Relaxed point defects in RuSi (P213)

Each is one defect in a periodic cell, named by the atoms that it adds and removes. Nearby atoms may have rearranged, and its site needn't be the most stable one. Unless it was free, the lattice is the bulk crystal's, which may come from another functional.

One interstitial Ru atom (Ru37Si36, charge +2, atomic moments summing to 2.1 μB), loosely relaxed in r2SCAN:
73
Lattice="0 -4.7048 -9.4095 -9.4095 0 4.7048 -4.7048 9.4095 0" pbc="T T T"
Si -1.58 -3.96 -7.805
Ru -5.318 2.916 -7.666
Si -4.149 -3.513 -6.551
Ru -2.833 -0.499 -6.603
Ru -7.774 -0.584 -6.481
Ru -7.658 3.991 -6.489
Si -8.68 1.607 -6.311
Si -3.923 1.607 -6.28
Si -5.438 3.984 -5.493
Ru -11.131 1.73 -5.357
Si -10.198 3.909 -5.447
Ru -6.484 -2.977 -5.312
Ru -1.667 -3.041 -5.334
Ru -4.143 -1.746 -5.267
Ru -6.431 1.789 -5.31
Si -5.929 -0.496 -5.199
Ru -8.799 -4.117 -4.071
Ru -8.757 0.61 -4.088
Ru -8.813 5.296 -4.077
Ru -4.063 5.287 -4.055
Ru -4.081 0.688 -3.987
Si -7.856 -1.644 -3.891
Si -12.511 3.086 -3.928
Si -7.822 3.104 -3.925
Si -3.114 3.062 -3.912
Si -2.861 -1.845 -3.504
Si -10.913 0.83 -3.198
Si -1.622 0.76 -3.107
Si -11.045 5.425 -3.087
Si -6.241 5.389 -3.09
Ru -10.014 -1.749 -2.996
Si -6.334 0.822 -3.035
Ru -10.028 2.986 -2.982
Ru -5.275 7.65 -2.952
Ru -5.387 -1.745 -2.933
Ru -5.348 2.986 -2.933
Ru -7.69 -0.635 -1.707
Ru -12.39 4.069 -1.717
Ru -7.696 4.079 -1.727
Ru -2.961 4.073 -1.722
Ru -2.919 -0.615 -1.625
Si -8.682 1.575 -1.583
Si -3.913 1.617 -1.625
Si -13.388 6.271 -1.573
Si -8.697 6.267 -1.554
Si -3.924 6.274 -1.6
Si -10.152 -0.782 -0.772
Si -10.183 3.93 -0.759
Si -5.501 -0.783 -0.734
Si -5.501 3.936 -0.718
Si -5.428 8.614 -0.724
Ru -11.124 1.739 -0.611
Ru -6.478 1.709 -0.625
Ru -1.737 1.732 -0.601
Ru -11.171 6.418 -0.618
Ru -6.445 6.414 -0.615
Ru -8.819 0.594 0.63
Ru -4.106 0.609 0.57
Ru -8.827 5.31 0.606
Ru -4.084 5.337 0.582
Si -7.834 3.112 0.733
Si -3.126 3.117 0.718
Si -7.835 7.772 0.735
Si -12.5 7.815 0.772
Si -6.368 0.742 1.545
Si -6.306 5.427 1.562
Si -11.02 5.455 1.584
Ru -10.043 2.949 1.733
Ru -5.399 2.984 1.652
Ru -10.056 7.679 1.71
Ru -12.386 8.798 2.995
Si -8.694 1.572 3.124
Si -10.172 3.937 3.948

One interstitial Ru atom (Ru37Si36, charge -2), loosely relaxed in r2SCAN:
73
Lattice="0 -4.7048 -9.4095 -9.4095 0 4.7048 -4.7048 9.4095 0" pbc="T T T"
Si -1.615 -3.948 -7.79
Ru -5.36 2.972 -7.686
Ru -7.706 -0.63 -6.461
Ru -2.988 -0.597 -6.495
Ru -7.745 4.02 -6.482
Si -3.924 -3.137 -6.422
Si -3.941 1.634 -6.356
Si -8.691 1.588 -6.331
Si -10.295 3.829 -5.584
Ru -1.678 -3.004 -5.489
Si -5.523 -0.782 -5.459
Si -5.524 3.967 -5.505
Ru -6.553 -3.001 -5.425
Ru -11.201 1.676 -5.378
Ru -6.494 1.748 -5.339
Ru -9.013 5.233 -4.344
Si -2.96 -1.231 -4.198
Ru -4.118 0.72 -4.167
Ru -8.834 -4.107 -4.101
Ru -8.825 0.615 -4.144
Ru -3.993 5.226 -4.136
Si -7.823 -1.576 -3.988
Si -12.548 3.091 -3.973
Si -3.108 3.04 -3.939
Si -7.87 3.132 -3.944
Si -11.017 0.747 -3.169
Si -6.366 0.692 -3.196
Si -11.083 5.48 -3.204
Ru -10.04 -1.705 -3.052
Ru -5.504 -1.679 -3.073
Si -1.616 0.759 -3.128
Ru -10.081 2.928 -3.043
Ru -5.39 2.885 -2.967
Ru -7.714 6.376 -2.951
Ru -5.349 7.641 -2.959
Si -5.902 5.178 -2.943
Ru -12.365 4.085 -1.793
Ru -7.753 -0.587 -1.743
Ru -2.966 -0.614 -1.714
Ru -3.022 4.02 -1.705
Si -13.44 6.248 -1.654
Si -8.676 1.633 -1.589
Si -3.952 1.576 -1.598
Ru -7.71 3.958 -1.608
Si -3.963 6.269 -1.592
Si -8.948 6.537 -1.17
Si -10.155 -0.771 -0.839
Si -5.559 -0.709 -0.813
Si -10.155 3.913 -0.833
Si -5.477 8.642 -0.755
Ru -11.133 1.736 -0.661
Si -5.487 3.866 -0.7
Ru -11.236 6.451 -0.677
Ru -6.457 1.684 -0.586
Ru -1.756 1.692 -0.606
Ru -6.48 6.428 -0.58
Ru -8.841 0.581 0.604
Ru -4.127 0.59 0.593
Ru -4.126 5.32 0.608
Si -3.135 3.109 0.719
Ru -8.9 5.256 0.695
Si -12.567 7.798 0.742
Si -7.88 3.059 0.753
Si -7.836 7.813 0.779
Si -6.33 0.741 1.6
Si -11.094 5.427 1.581
Si -6.323 5.461 1.613
Ru -10.083 2.919 1.737
Ru -5.339 2.962 1.721
Ru -10.111 7.638 1.66
Ru -12.462 8.756 2.949
Si -8.724 1.556 3.097
Si -10.206 3.915 3.926

One interstitial Ru atom (Ru37Si36, charge -4), loosely relaxed in r2SCAN:
73
Lattice="0 -4.7048 -9.4095 -9.4095 0 4.7048 -4.7048 9.4095 0" pbc="T T T"
Si -1.648 -3.978 -7.874
Ru -5.348 2.957 -7.695
Ru -7.673 4.113 -6.45
Ru -7.721 -0.613 -6.443
Ru -2.938 -0.587 -6.414
Si -3.985 -3.121 -6.27
Si -8.656 1.621 -6.311
Si -3.952 1.64 -6.256
Si -5.227 -0.627 -5.849
Si -10.152 3.997 -5.495
Si -5.468 3.974 -5.481
Ru -6.325 -3.105 -5.354
Ru -6.448 1.767 -5.364
Ru -1.749 -2.964 -5.302
Ru -11.11 1.791 -5.326
Ru -8.834 -4.117 -4.101
Si -8.246 -1.845 -4.146
Ru -6.487 -0.579 -4.072
Ru -8.839 0.697 -4.061
Ru -4.062 5.324 -4.109
Ru -3.94 0.659 -4.014
Si -7.842 3.096 -3.952
Ru -8.71 5.248 -4.039
Si -3.039 -1.581 -3.899
Si -12.537 3.097 -3.939
Si -3.083 3.107 -3.905
Si -11.027 0.779 -3.128
Si -1.649 0.78 -3.103
Si -10.962 5.399 -3.134
Si -6.293 5.436 -3.107
Ru -10.175 -1.791 -2.973
Ru -10.052 2.975 -2.951
Ru -5.318 7.637 -2.964
Si -6.516 1.212 -2.855
Ru -5.28 3.101 -2.91
Ru -5.13 -1.923 -2.843
Ru -2.911 -0.683 -1.661
Si -3.926 1.539 -1.651
Ru -7.682 4.015 -1.687
Ru -12.402 4.104 -1.747
Ru -2.914 4.136 -1.731
Ru -7.767 -0.673 -1.58
Si -13.344 6.336 -1.585
Si -3.9 6.312 -1.599
Si -8.712 1.568 -1.546
Si -8.555 6.177 -1.503
Si -5.48 -0.804 -0.754
Si -10.186 3.975 -0.756
Si -5.438 8.597 -0.761
Si -10.133 -0.804 -0.748
Ru -1.752 1.73 -0.674
Si -5.444 3.966 -0.713
Ru -6.455 1.691 -0.554
Ru -11.144 1.772 -0.631
Ru -11.11 6.367 -0.602
Ru -6.394 6.373 -0.605
Ru -4.091 0.595 0.579
Ru -4.021 5.368 0.612
Si -7.826 -1.599 0.713
Ru -8.86 0.625 0.655
Si -3.059 3.132 0.719
Ru -8.762 5.291 0.664
Si -7.805 3.103 0.777
Si -7.791 7.809 0.751
Ru -5.25 2.974 1.571
Si -6.288 5.446 1.573
Si -10.979 5.473 1.585
Si -6.225 0.735 1.655
Ru -10.023 2.973 1.727
Ru -10.012 7.672 1.712
Ru -12.391 8.77 2.931
Si -8.614 1.567 3.07
Si -10.174 3.983 3.928

One interstitial Ru atom (Ru37Si36, charge +3, atomic moments summing to 1 μB), loosely relaxed in r2SCAN:
73
Lattice="0 -4.7048 -9.4095 -9.4095 0 4.7048 -4.7048 9.4095 0" pbc="T T T"
Si -1.576 -3.962 -7.804
Ru -5.314 2.919 -7.665
Si -4.141 -3.517 -6.551
Ru -2.849 -0.5 -6.611
Ru -7.765 -0.581 -6.483
Ru -7.655 3.99 -6.487
Si -8.681 1.61 -6.315
Si -3.929 1.602 -6.281
Si -5.441 3.985 -5.494
Ru -11.142 1.729 -5.354
Si -10.201 3.906 -5.443
Ru -6.49 -2.971 -5.32
Ru -1.667 -3.029 -5.332
Ru -6.432 1.789 -5.312
Ru -4.144 -1.762 -5.248
Si -5.92 -0.489 -5.208
Ru -8.792 -4.119 -4.07
Ru -8.756 0.612 -4.096
Ru -8.822 5.293 -4.072
Ru -4.07 5.289 -4.062
Ru -4.086 0.669 -3.981
Si -7.856 -1.642 -3.891
Si -12.511 3.085 -3.926
Si -7.825 3.103 -3.925
Si -3.115 3.067 -3.914
Si -2.846 -1.852 -3.5
Si -10.912 0.821 -3.197
Si -1.615 0.76 -3.101
Si -11.047 5.424 -3.082
Si -6.24 5.389 -3.088
Ru -10.014 -1.751 -2.996
Si -6.342 0.829 -3.035
Ru -10.029 2.974 -2.98
Ru -5.266 7.652 -2.952
Ru -5.376 -1.724 -2.936
Ru -5.347 2.985 -2.939
Ru -7.685 -0.634 -1.707
Ru -12.391 4.062 -1.715
Ru -7.698 4.081 -1.727
Ru -2.962 4.072 -1.726
Ru -2.924 -0.612 -1.632
Si -8.679 1.575 -1.583
Si -3.913 1.62 -1.626
Si -13.385 6.271 -1.577
Si -8.7 6.266 -1.554
Si -3.927 6.273 -1.6
Si -10.156 -0.777 -0.775
Si -10.181 3.922 -0.755
Si -5.501 -0.779 -0.727
Si -5.503 3.935 -0.725
Si -5.427 8.615 -0.725
Ru -11.135 1.728 -0.6
Ru -6.474 1.716 -0.619
Ru -1.733 1.725 -0.604
Ru -11.171 6.417 -0.625
Ru -6.443 6.418 -0.617
Ru -8.818 0.597 0.627
Ru -4.098 0.616 0.569
Ru -8.824 5.315 0.607
Ru -4.092 5.322 0.58
Si -7.837 3.114 0.731
Si -3.122 3.113 0.713
Si -7.836 7.774 0.737
Si -12.497 7.816 0.771
Si -6.367 0.741 1.543
Si -6.312 5.439 1.561
Si -11.021 5.454 1.581
Ru -10.042 2.954 1.73
Ru -5.392 2.985 1.685
Ru -10.064 7.683 1.712
Ru -12.384 8.806 2.995
Si -8.696 1.574 3.12
Si -10.172 3.935 3.946

One interstitial Ru atom (Ru37Si36, charge +1, atomic moments summing to 3 μB), loosely relaxed in r2SCAN:
73
Lattice="0 -4.7048 -9.4095 -9.4095 0 4.7048 -4.7048 9.4095 0" pbc="T T T"
Si -1.581 -3.956 -7.799
Ru -5.316 2.92 -7.664
Ru -2.836 -0.495 -6.612
Si -4.15 -3.512 -6.545
Ru -7.778 -0.574 -6.482
Ru -7.666 3.985 -6.492
Si -8.68 1.613 -6.311
Si -3.926 1.604 -6.274
Si -10.198 3.916 -5.45
Si -5.441 3.982 -5.494
Ru -11.125 1.734 -5.359
Ru -1.66 -3.051 -5.336
Ru -6.49 -2.985 -5.304
Ru -4.135 -1.739 -5.268
Ru -6.426 1.788 -5.307
Si -5.931 -0.503 -5.2
Ru -8.8 -4.116 -4.069
Ru -8.754 0.615 -4.089
Ru -8.811 5.293 -4.07
Ru -4.062 5.28 -4.058
Ru -4.083 0.697 -3.98
Si -7.856 -1.64 -3.891
Si -12.515 3.083 -3.929
Si -7.82 3.106 -3.925
Si -3.117 3.055 -3.912
Si -2.866 -1.856 -3.5
Si -10.912 0.832 -3.201
Si -1.627 0.762 -3.112
Si -11.042 5.423 -3.087
Si -6.243 5.385 -3.093
Ru -10.014 -1.744 -2.998
Si -6.332 0.816 -3.032
Ru -10.026 2.986 -2.982
Ru -5.279 7.643 -2.953
Ru -5.389 -1.743 -2.925
Ru -5.351 2.987 -2.924
Ru -7.697 -0.635 -1.701
Ru -12.386 4.067 -1.718
Ru -7.695 4.077 -1.722
Ru -2.956 4.076 -1.727
Ru -2.916 -0.617 -1.626
Si -8.686 1.574 -1.58
Si -3.909 1.613 -1.623
Si -13.393 6.269 -1.575
Si -8.695 6.268 -1.555
Si -3.921 6.274 -1.603
Si -10.156 -0.788 -0.775
Si -10.182 3.93 -0.758
Si -5.502 -0.78 -0.735
Si -5.5 3.935 -0.711
Si -5.429 8.612 -0.721
Ru -11.121 1.736 -0.62
Ru -6.483 1.706 -0.621
Ru -1.734 1.734 -0.599
Ru -11.176 6.419 -0.621
Ru -6.441 6.41 -0.612
Ru -8.822 0.588 0.632
Ru -4.109 0.611 0.571
Ru -8.829 5.314 0.601
Ru -4.069 5.344 0.575
Si -7.834 3.116 0.736
Si -3.131 3.121 0.711
Si -7.833 7.772 0.732
Si -12.503 7.812 0.773
Si -6.368 0.751 1.557
Ru -5.397 2.989 1.644
Si -6.293 5.424 1.563
Si -11.019 5.459 1.58
Ru -10.044 2.947 1.727
Ru -10.059 7.68 1.706
Ru -12.389 8.797 2.994
Si -8.693 1.575 3.123
Si -10.167 3.938 3.945

One interstitial Ru atom (Ru37Si36, charge -1, atomic moments summing to 1 μB), loosely relaxed in r2SCAN:
73
Lattice="0 -4.7048 -9.4095 -9.4095 0 4.7048 -4.7048 9.4095 0" pbc="T T T"
Si -1.612 -3.945 -7.802
Ru -5.363 2.969 -7.686
Ru -7.707 -0.63 -6.46
Ru -2.994 -0.599 -6.499
Ru -7.725 4.043 -6.477
Si -3.936 -3.13 -6.413
Si -3.94 1.635 -6.357
Si -8.694 1.584 -6.329
Si -10.301 3.834 -5.577
Ru -1.688 -2.996 -5.463
Si -5.527 -0.781 -5.464
Si -5.516 3.96 -5.504
Ru -6.552 -3.002 -5.423
Ru -11.196 1.675 -5.372
Ru -6.499 1.753 -5.338
Ru -9.015 5.236 -4.337
Si -2.972 -1.227 -4.199
Ru -4.131 0.716 -4.169
Ru -8.831 -4.108 -4.102
Ru -8.828 0.61 -4.14
Ru -4.008 5.229 -4.135
Si -7.824 -1.581 -3.985
Si -12.55 3.089 -3.969
Si -3.111 3.039 -3.945
Si -7.873 3.127 -3.944
Si -11.019 0.743 -3.167
Si -6.37 0.69 -3.193
Si -11.085 5.478 -3.2
Ru -5.487 -1.69 -3.066
Si -1.613 0.76 -3.13
Ru -10.042 -1.713 -3.044
Ru -10.083 2.925 -3.043
Ru -5.39 2.879 -2.964
Ru -7.684 6.38 -2.951
Ru -5.35 7.646 -2.996
Si -5.894 5.162 -2.919
Ru -12.366 4.082 -1.785
Ru -7.75 -0.595 -1.744
Ru -2.961 -0.613 -1.724
Ru -3.022 4.028 -1.715
Si -13.435 6.249 -1.652
Si -8.677 1.626 -1.593
Si -3.955 1.573 -1.597
Ru -7.717 3.958 -1.615
Si -3.958 6.284 -1.599
Si -8.942 6.517 -1.179
Si -10.158 -0.758 -0.848
Si -5.555 -0.714 -0.81
Si -10.158 3.909 -0.826
Si -5.477 8.65 -0.759
Ru -11.134 1.731 -0.66
Si -5.491 3.861 -0.697
Ru -11.229 6.443 -0.67
Ru -6.459 1.681 -0.587
Ru -1.758 1.701 -0.613
Ru -6.475 6.44 -0.586
Ru -8.837 0.58 0.605
Ru -4.125 0.589 0.595
Ru -4.131 5.324 0.599
Si -3.14 3.11 0.717
Ru -8.897 5.26 0.697
Si -12.557 7.801 0.733
Si -7.879 3.06 0.752
Si -7.832 7.815 0.785
Si -6.329 0.739 1.6
Si -11.089 5.432 1.584
Si -6.329 5.461 1.608
Ru -10.083 2.92 1.733
Ru -5.345 2.964 1.719
Ru -10.102 7.643 1.669
Ru -12.471 8.751 2.947
Si -8.724 1.558 3.095
Si -10.206 3.917 3.922

One interstitial Ru atom (Ru37Si36, charge -3, atomic moments summing to 1 μB), loosely relaxed in r2SCAN:
73
Lattice="0 -4.7048 -9.4095 -9.4095 0 4.7048 -4.7048 9.4095 0" pbc="T T T"
Si -1.621 -3.947 -7.791
Ru -5.358 2.97 -7.682
Ru -7.705 -0.641 -6.457
Ru -2.98 -0.6 -6.494
Ru -7.744 4.016 -6.483
Si -3.93 -3.142 -6.414
Si -3.938 1.633 -6.359
Si -8.696 1.584 -6.339
Si -10.299 3.836 -5.585
Ru -1.681 -3.005 -5.49
Si -5.525 -0.785 -5.453
Si -5.525 3.966 -5.505
Ru -6.552 -3.012 -5.428
Ru -11.201 1.676 -5.386
Ru -6.498 1.746 -5.346
Ru -9.011 5.228 -4.335
Si -2.963 -1.227 -4.192
Ru -4.117 0.724 -4.179
Ru -8.839 -4.111 -4.101
Ru -8.823 0.614 -4.145
Ru -3.995 5.223 -4.139
Si -7.819 -1.579 -3.987
Si -12.547 3.09 -3.973
Si -7.875 3.124 -3.951
Si -3.109 3.038 -3.939
Si -11.018 0.743 -3.175
Si -6.36 0.694 -3.202
Si -11.083 5.479 -3.206
Ru -5.508 -1.681 -3.078
Si -1.619 0.751 -3.131
Ru -10.094 2.923 -3.054
Ru -10.035 -1.706 -3.049
Ru -5.382 2.886 -2.963
Ru -5.335 7.648 -2.981
Si -5.894 5.18 -2.923
Ru -7.703 6.381 -2.944
Ru -12.363 4.086 -1.792
Ru -7.747 -0.583 -1.742
Ru -2.977 -0.603 -1.708
Ru -3.02 4.027 -1.705
Si -13.439 6.246 -1.652
Si -8.676 1.635 -1.597
Si -3.957 1.579 -1.593
Ru -7.73 3.94 -1.626
Si -3.97 6.277 -1.587
Si -8.937 6.517 -1.161
Si -10.151 -0.776 -0.831
Si -5.541 -0.709 -0.82
Si -10.144 3.912 -0.837
Si -5.484 8.638 -0.764
Ru -11.13 1.737 -0.663
Si -5.501 3.88 -0.698
Ru -11.233 6.452 -0.677
Ru -6.452 1.689 -0.584
Ru -1.759 1.696 -0.605
Ru -6.458 6.419 -0.568
Ru -8.837 0.593 0.6
Ru -4.125 0.602 0.606
Ru -4.119 5.32 0.615
Si -7.89 3.06 0.747
Si -3.139 3.107 0.721
Ru -8.909 5.257 0.718
Si -12.561 7.806 0.735
Si -7.836 7.815 0.769
Si -6.329 0.742 1.6
Si -11.099 5.437 1.585
Si -6.328 5.459 1.616
Ru -10.089 2.913 1.739
Ru -5.339 2.966 1.727
Ru -10.113 7.655 1.657
Ru -12.47 8.757 2.95
Si -8.728 1.554 3.098
Si -10.207 3.915 3.926

One interstitial Si atom (Ru36Si37, charge +2, atomic moments summing to 2.1 μB), relaxed in r2SCAN:
73
Lattice="0 -4.7048 -9.4095 -9.4095 0 4.7048 -4.7048 9.4095 0" pbc="T T T"
Si -1.625 -4.002 -7.829
Ru -5.349 2.992 -7.664
Ru -7.626 -0.594 -6.557
Ru -2.871 -0.639 -6.436
Si -5.096 -0.125 -6.398
Ru -7.702 4.081 -6.419
Si -3.961 -3.137 -6.269
Si -8.688 1.575 -6.275
Si -3.769 1.784 -6.295
Si -5.482 3.975 -5.455
Si -10.17 3.903 -5.441
Ru -1.745 -2.994 -5.298
Ru -6.469 -2.946 -5.298
Ru -11.133 1.665 -5.299
Ru -6.459 1.77 -5.339
Si -6.357 -0.596 -4.619
Ru -4.2 0.561 -4.151
Ru -8.797 -4.142 -4.076
Ru -8.658 0.453 -4.085
Ru -8.809 5.312 -4.075
Si -3.179 -1.628 -3.959
Ru -4.088 5.275 -4.039
Si -12.514 3.074 -3.939
Si -7.82 3.129 -3.93
Si -3.079 3.09 -3.892
Si -7.93 -1.928 -3.666
Si -10.913 0.69 -3.123
Si -1.573 0.744 -3.093
Si -10.991 5.394 -3.113
Si -6.304 5.458 -3.102
Ru -10 2.902 -2.976
Ru -5.299 2.969 -2.953
Ru -5.308 7.651 -2.967
Ru -10.079 -1.82 -2.934
Ru -5.365 -1.807 -2.876
Si -6.355 0.924 -2.896
Ru -2.978 -0.619 -1.788
Ru -12.379 4.08 -1.72
Ru -7.652 4.055 -1.715
Ru -2.973 4.054 -1.683
Ru -7.698 -0.668 -1.638
Si -8.665 1.554 -1.551
Si -3.919 1.568 -1.591
Si -8.632 6.246 -1.592
Si -3.948 6.27 -1.559
Si -13.394 6.249 -1.5
Si -10.157 3.92 -0.778
Si -5.475 8.666 -0.803
Si -10.13 -0.812 -0.687
Si -5.479 -0.814 -0.712
Si -5.451 3.92 -0.747
Ru -6.447 6.469 -0.671
Ru -11.104 1.723 -0.563
Ru -6.427 1.684 -0.614
Ru -1.71 1.703 -0.619
Ru -11.17 6.403 -0.563
Ru -4.078 0.552 0.588
Ru -8.823 5.316 0.601
Ru -8.779 0.61 0.66
Si -7.83 3.079 0.708
Si -3.087 3.077 0.742
Ru -4.146 5.312 0.697
Si -12.515 7.793 0.805
Si -7.835 7.814 0.756
Si -6.505 5.641 1.45
Si -6.295 0.67 1.594
Ru -5.285 2.82 1.65
Si -11.017 5.435 1.618
Ru -10.006 2.96 1.758
Ru -10.036 7.638 1.755
Ru -12.365 8.759 3.011
Si -8.631 1.559 3.114
Si -10.16 3.914 3.952

One interstitial Si atom (Ru36Si37, charge +4), loosely relaxed in r2SCAN:
73
Lattice="0 -4.7048 -9.4095 -9.4095 0 4.7048 -4.7048 9.4095 0" pbc="T T T"
Si -1.624 -4.006 -7.826
Ru -5.344 2.98 -7.656
Ru -7.641 -0.607 -6.538
Ru -2.879 -0.646 -6.426
Si -5.086 -0.077 -6.418
Ru -7.698 4.07 -6.418
Si -3.957 -3.149 -6.268
Si -8.688 1.576 -6.279
Si -3.747 1.796 -6.304
Si -10.174 3.908 -5.446
Si -5.485 3.962 -5.45
Ru -1.751 -2.992 -5.296
Ru -6.47 -2.948 -5.281
Ru -11.142 1.676 -5.291
Ru -6.461 1.749 -5.331
Si -6.328 -0.611 -4.638
Ru -4.163 0.573 -4.151
Ru -8.797 -4.143 -4.073
Ru -8.689 0.479 -4.089
Ru -8.818 5.305 -4.069
Ru -4.087 5.278 -4.058
Si -3.165 -1.621 -3.956
Si -12.521 3.08 -3.94
Si -7.822 3.123 -3.93
Si -3.078 3.095 -3.889
Si -7.955 -1.902 -3.696
Si -10.929 0.686 -3.122
Si -1.574 0.737 -3.094
Si -10.987 5.407 -3.097
Si -6.303 5.454 -3.106
Ru -10.006 2.894 -2.967
Ru -5.303 2.968 -2.959
Ru -5.31 7.647 -2.965
Ru -10.087 -1.816 -2.935
Ru -5.345 -1.791 -2.883
Si -6.33 0.907 -2.901
Ru -2.981 -0.624 -1.779
Ru -7.693 -0.665 -1.658
Ru -12.366 4.077 -1.714
Ru -7.658 4.054 -1.722
Ru -2.971 4.06 -1.684
Si -8.653 1.549 -1.554
Si -3.918 1.571 -1.592
Si -8.632 6.246 -1.59
Si -3.95 6.268 -1.562
Si -13.385 6.256 -1.515
Si -10.152 3.922 -0.77
Si -5.452 3.923 -0.754
Si -5.477 8.663 -0.797
Si -10.126 -0.814 -0.691
Si -5.478 -0.81 -0.712
Ru -6.447 6.466 -0.669
Ru -11.105 1.721 -0.569
Ru -6.427 1.697 -0.603
Ru -1.716 1.699 -0.617
Ru -11.164 6.406 -0.569
Ru -4.082 0.561 0.593
Ru -8.821 5.318 0.607
Ru -8.779 0.602 0.654
Si -7.837 3.08 0.715
Si -3.091 3.068 0.747
Ru -4.141 5.299 0.697
Si -12.516 7.786 0.805
Si -7.84 7.817 0.756
Si -6.522 5.627 1.443
Si -6.298 0.673 1.597
Si -11.015 5.433 1.616
Ru -5.288 2.828 1.677
Ru -10.009 2.953 1.755
Ru -10.043 7.639 1.756
Ru -12.369 8.76 3.011
Si -8.633 1.556 3.114
Si -10.164 3.906 3.951

Ru in place of one Si atom (Ru37Si35, charge -2), relaxed in r2SCAN:
72
Lattice="0 -4.7048 -9.4095 -9.4095 0 4.7048 -4.7048 9.4095 0" pbc="T T T"
Si -3.097 -1.587 -8.63
Si -1.588 -3.943 -7.793
Ru -5.338 2.948 -7.651
Ru -7.708 -0.597 -6.429
Ru -2.958 -0.616 -6.431
Ru -7.658 4.053 -6.379
Si -3.928 -3.095 -6.314
Si -8.653 1.602 -6.267
Si -3.942 1.579 -6.298
Si -5.495 -0.756 -5.466
Si -10.173 3.942 -5.486
Ru -6.457 -2.961 -5.367
Si -5.461 3.919 -5.436
Ru -1.737 -2.972 -5.31
Ru -11.151 1.735 -5.318
Ru -6.44 1.709 -5.274
Ru -8.801 -4.109 -4.074
Ru -8.811 0.609 -4.071
Ru -4.083 0.591 -4.108
Ru -8.816 5.337 -4.106
Ru -4.092 5.321 -4.083
Si -7.839 -1.598 -3.973
Si -3.136 -1.612 -3.936
Si -12.541 3.093 -3.94
Si -7.813 3.137 -3.94
Si -3.115 3.109 -3.931
Si -11.033 5.433 -3.173
Si -6.25 0.719 -3.061
Si -11.018 0.769 -3.119
Si -1.6 0.761 -3.123
Si -6.303 5.467 -3.11
Ru -10.023 -1.752 -2.958
Ru -5.421 -1.768 -2.978
Ru -5.306 2.94 -2.962
Ru -10.035 2.978 -2.985
Ru -5.333 7.671 -2.958
Ru -7.68 -0.655 -1.734
Ru -2.964 -0.611 -1.72
Ru -12.381 4.081 -1.733
Ru -7.693 4.121 -1.734
Ru -2.976 4.095 -1.725
Si -8.695 1.581 -1.607
Si -3.945 1.575 -1.555
Si -13.385 6.26 -1.584
Si -3.949 6.297 -1.594
Si -8.679 6.351 -1.564
Si -10.173 -0.777 -0.757
Si -10.17 3.958 -0.786
Si -5.467 8.651 -0.767
Si -5.497 3.937 -0.749
Ru -11.154 6.457 -0.656
Ru -5.353 -0.628 -0.642
Ru -6.513 1.72 -0.645
Ru -11.146 1.754 -0.623
Ru -1.685 1.766 -0.64
Ru -6.462 6.444 -0.591
Ru -8.825 0.6 0.606
Ru -8.819 5.307 0.615
Ru -4.085 5.317 0.612
Ru -3.901 0.754 0.748
Si -7.82 3.126 0.762
Si -12.509 7.829 0.752
Si -7.84 7.832 0.778
Si -6.288 0.746 1.538
Si -11.021 5.438 1.579
Si -6.304 5.454 1.595
Ru -10.026 2.966 1.721
Ru -5.363 3.007 1.722
Ru -10.05 7.638 1.725
Ru -12.384 8.798 2.953
Si -8.665 1.581 3.107
Si -10.169 3.962 3.925

Ru in place of one Si atom (Ru37Si35, charge -1, atomic moments summing to 1 μB), loosely relaxed in r2SCAN:
72
Lattice="0 -4.7048 -9.4095 -9.4095 0 4.7048 -4.7048 9.4095 0" pbc="T T T"
Si -3.099 -1.58 -8.635
Si -1.587 -3.947 -7.795
Ru -5.338 2.953 -7.656
Ru -7.705 -0.6 -6.427
Ru -2.961 -0.615 -6.435
Ru -7.662 4.056 -6.383
Si -3.934 -3.1 -6.304
Si -8.654 1.601 -6.27
Si -3.945 1.579 -6.301
Si -5.495 -0.751 -5.467
Si -10.171 3.939 -5.48
Si -5.464 3.919 -5.438
Ru -6.458 -2.961 -5.346
Ru -1.736 -2.975 -5.312
Ru -11.154 1.736 -5.318
Ru -6.44 1.712 -5.278
Ru -8.801 -4.108 -4.08
Ru -8.811 0.611 -4.074
Ru -4.086 0.593 -4.106
Ru -8.816 5.335 -4.099
Ru -4.092 5.319 -4.084
Si -7.843 -1.595 -3.97
Si -3.127 -1.61 -3.951
Si -12.541 3.095 -3.94
Si -7.817 3.134 -3.942
Si -3.115 3.11 -3.933
Si -11.029 5.439 -3.161
Si -6.259 0.731 -3.066
Si -11.019 0.768 -3.12
Si -1.596 0.755 -3.122
Si -6.302 5.468 -3.109
Ru -10.024 -1.751 -2.958
Ru -5.388 -1.752 -2.967
Ru -5.309 2.948 -2.961
Ru -10.037 2.975 -2.979
Ru -5.327 7.671 -2.966
Ru -7.673 -0.651 -1.733
Ru -2.978 -0.623 -1.736
Ru -12.382 4.082 -1.733
Ru -7.689 4.115 -1.735
Ru -2.973 4.092 -1.727
Si -8.692 1.581 -1.61
Si -3.948 1.573 -1.569
Si -13.385 6.261 -1.586
Si -8.676 6.335 -1.561
Si -3.948 6.298 -1.595
Si -10.174 -0.776 -0.759
Si -10.172 3.952 -0.779
Si -5.471 8.652 -0.772
Si -5.493 3.941 -0.75
Ru -11.156 6.454 -0.658
Ru -5.354 -0.636 -0.638
Ru -11.15 1.747 -0.618
Ru -6.494 1.726 -0.644
Ru -1.695 1.759 -0.636
Ru -6.461 6.447 -0.592
Ru -8.818 0.604 0.6
Ru -8.819 5.305 0.616
Ru -4.092 5.318 0.611
Ru -3.918 0.753 0.744
Si -7.817 3.125 0.764
Si -12.508 7.829 0.753
Si -7.842 7.834 0.775
Si -6.289 0.747 1.545
Si -11.019 5.436 1.582
Si -6.306 5.458 1.597
Ru -10.027 2.96 1.722
Ru -5.36 3.003 1.735
Ru -10.053 7.641 1.725
Ru -12.383 8.805 2.955
Si -8.662 1.584 3.108
Si -10.168 3.956 3.927
